Relaxed structures from a DFT study of gaseous MoH(CO); name: carbonylhydridomolybdenum

They can include metastable forms and fragments. An ion may have rearranged or come apart. Learned potentials proposed many of the starting structures.

The neutral form of MoH(CO) (1 C, 1 H, 1 Mo and 1 O atoms, sextet), relaxed in ωB97X-D3(BJ):
4
pbc="F F F"
Mo -0.229 0.617 -0.633
H -0.677 1.838 -1.889
C 0.311 -0.845 0.868
O 0.596 -1.61 1.653

The cation of MoH(CO) (1 C, 1 H, 1 Mo and 1 O atoms, charge +1, quintet), relaxed in ωB97X-D3(BJ):
4
pbc="F F F"
Mo -0.706 -0.304 -1.28
H -0.296 1.275 -0.943
C 0.245 -0.481 0.615
O 0.757 -0.49 1.608

The anion of MoH(CO) (1 C, 1 H, 1 Mo and 1 O atoms, charge -1, quintet), relaxed in ωB97X-D3(BJ):
4
pbc="F F F"
Mo -0.215 0.555 -0.55
H -0.69 1.872 -1.865
C 0.297 -0.808 0.804
O 0.608 -1.62 1.611
